Relaxed surfaces of Bi2SeS2 (Pnma)

Miller indices refer to the conventional cell with roughly a = 11.4 Å, b = 4.0 Å, c = 11.2 Å. A slab's termination, or an adsorbate's site, needn't be the most stable one. Unless it was free, the lattice is the bulk crystal's, which may come from another functional.

A (100) slab (16 Bi, 16 S and 8 Se atoms), relaxed in r2SCAN+rVV10 with the first 22 atoms held:
40
Lattice="4.0287 0 0 0 11.2585 0 0 0 36.9297" pbc="T T F"
S 1.007 2.129 12.094
S 3.022 7.758 13.099
Bi 1.007 6.005 13.725
Se 1.007 10.631 14.032
S 3.022 4.192 14.956
Bi 3.022 9.239 15.353
Bi 1.007 2.019 15.708
S 1.007 7.066 16.106
Se 3.022 0.627 17.029
Bi 3.022 5.253 17.336
S 1.007 3.501 17.962
S 3.022 9.13 18.967
Bi 1.007 10.882 19.594
Se 1.007 6.256 19.901
S 3.022 1.437 20.824
Bi 3.022 7.648 21.222
Bi 1.007 3.61 21.577
S 1.007 9.822 21.974
Se 3.022 5.002 22.898
Bi 3.022 0.376 23.204
S 1.007 2.129 23.831
S 3.022 7.758 24.836
S 3.022 9.194 7.123
Se 1.007 6.135 7.895
Bi 1.007 10.791 7.91
S 3.022 1.479 9.083
Bi 3.022 7.421 9.234
Bi 1.007 3.576 9.878
S 1.007 9.8 10.247
Se 3.022 5.036 11.136
Bi 3.022 0.34 11.44
Bi 1.007 5.969 25.489
Se 1.007 10.665 25.794
S 3.022 4.171 26.682
Bi 3.022 9.205 27.052
Bi 1.007 1.792 27.695
S 1.007 7.108 27.847
Se 3.022 0.506 29.035
Bi 3.022 5.162 29.02
S 1.007 3.565 29.806
